Relaxed structures: Sb4O2S2TeSe

In Sb4O2S2TeSe, every Sb atom was replaced by P, As or Bi. Each began in the structure of Sb4O2S2TeSe, and the atoms and the lattice relaxed within its symmetry.

P4O2S2TeSe (Cm), unstable to distortion according to a learned potential, relaxed in rVV10:
{"group": "Cm", "cell": {"a": 10.761, "b": 3.899, "c": 9.829, "beta": 100.97}, "sites": [["O", "2a", 0.243, 0.5, 0.9323], ["O", "2a", 0.2619, 0, 0.0566], ["P", "2a", 0.1398, 0, 0.3973], ["P", "2a", 0.2208, 0, 0.8814], ["P", "2a", 0.2859, 0.5, 0.1052], ["P", "2a", 0.358, 0.5, 0.6144], ["S", "2a", 0.1637, 0.5, 0.6004], ["S", "2a", 0.3365, 0, 0.4118], ["Se", "2a", 0.417, 0, 0.8021], ["Te", "2a", 0.0734, 0.5, 0.1985]]}

P4O2S2TeSe (Cm), unstable to distortion according to a learned potential, relaxed in HSE06+D3(BJ):
{"group": "Cm", "cell": {"a": 10.395, "b": 3.73, "c": 9.423, "beta": 101.27}, "sites": [["O", "2a", 0.2451, 0.5, 0.9312], ["O", "2a", 0.2616, 0, 0.0587], ["P", "2a", 0.13, 0, 0.403], ["P", "2a", 0.2195, 0, 0.8787], ["P", "2a", 0.2879, 0.5, 0.1094], ["P", "2a", 0.3669, 0.5, 0.6086], ["S", "2a", 0.167, 0.5, 0.5975], ["S", "2a", 0.3318, 0, 0.4146], ["Se", "2a", 0.4165, 0, 0.7994], ["Te", "2a", 0.0737, 0.5, 0.1987]]}

As4O2S2TeSe (Cm), unstable to distortion according to a learned potential, relaxed in rVV10:
{"group": "Cm", "cell": {"a": 11.04, "b": 4.03, "c": 10.062, "beta": 101.77}, "sites": [["As", "2a", 0.1298, 0, 0.4007], ["As", "2a", 0.2168, 0, 0.8721], ["As", "2a", 0.2887, 0.5, 0.1158], ["As", "2a", 0.3698, 0.5, 0.6122], ["O", "2a", 0.2452, 0.5, 0.9282], ["O", "2a", 0.2582, 0, 0.0614], ["S", "2a", 0.1641, 0.5, 0.6005], ["S", "2a", 0.337, 0, 0.4118], ["Se", "2a", 0.4235, 0, 0.8019], ["Te", "2a", 0.067, 0.5, 0.1954]]}

As4O2S2TeSe (Cm), unstable to distortion according to a learned potential, relaxed in HSE06+D3(BJ):
{"group": "Cm", "cell": {"a": 10.623, "b": 3.887, "c": 9.7, "beta": 102.03}, "sites": [["As", "2a", 0.1237, 0, 0.4018], ["As", "2a", 0.2145, 0, 0.8707], ["As", "2a", 0.2915, 0.5, 0.1183], ["As", "2a", 0.3752, 0.5, 0.6107], ["O", "2a", 0.247, 0.5, 0.9283], ["O", "2a", 0.2575, 0, 0.0623], ["S", "2a", 0.1661, 0.5, 0.599], ["S", "2a", 0.3342, 0, 0.4127], ["Se", "2a", 0.4223, 0, 0.8014], ["Te", "2a", 0.0681, 0.5, 0.1949]]}

Bi4O2S2TeSe (Cm), relaxed in rVV10:
{"group": "Cm", "cell": {"a": 11.706, "b": 4.225, "c": 10.91, "beta": 104.76}, "sites": [["Bi", "2a", 0.1115, 0, 0.3982], ["Bi", "2a", 0.2134, 0, 0.8591], ["Bi", "2a", 0.2923, 0.5, 0.1351], ["Bi", "2a", 0.3893, 0.5, 0.6139], ["O", "2a", 0.2326, 0, 0.0634], ["O", "2a", 0.271, 0.5, 0.9306], ["S", "2a", 0.1647, 0.5, 0.6013], ["S", "2a", 0.3357, 0, 0.4079], ["Se", "2a", 0.4421, 0, 0.8066], ["Te", "2a", 0.0475, 0.5, 0.184]]}

Bi4O2S2TeSe (Cm), relaxed in HSE06+D3(BJ):
{"group": "Cm", "cell": {"a": 11.261, "b": 4.092, "c": 10.572, "beta": 105.36}, "sites": [["Bi", "2a", 0.1063, 0, 0.3972], ["Bi", "2a", 0.211, 0, 0.8584], ["Bi", "2a", 0.2949, 0.5, 0.1372], ["Bi", "2a", 0.394, 0.5, 0.6143], ["O", "2a", 0.2312, 0, 0.0634], ["O", "2a", 0.2727, 0.5, 0.9316], ["S", "2a", 0.1664, 0.5, 0.6001], ["S", "2a", 0.3335, 0, 0.4082], ["Se", "2a", 0.4425, 0, 0.8084], ["Te", "2a", 0.0474, 0.5, 0.1812]]}
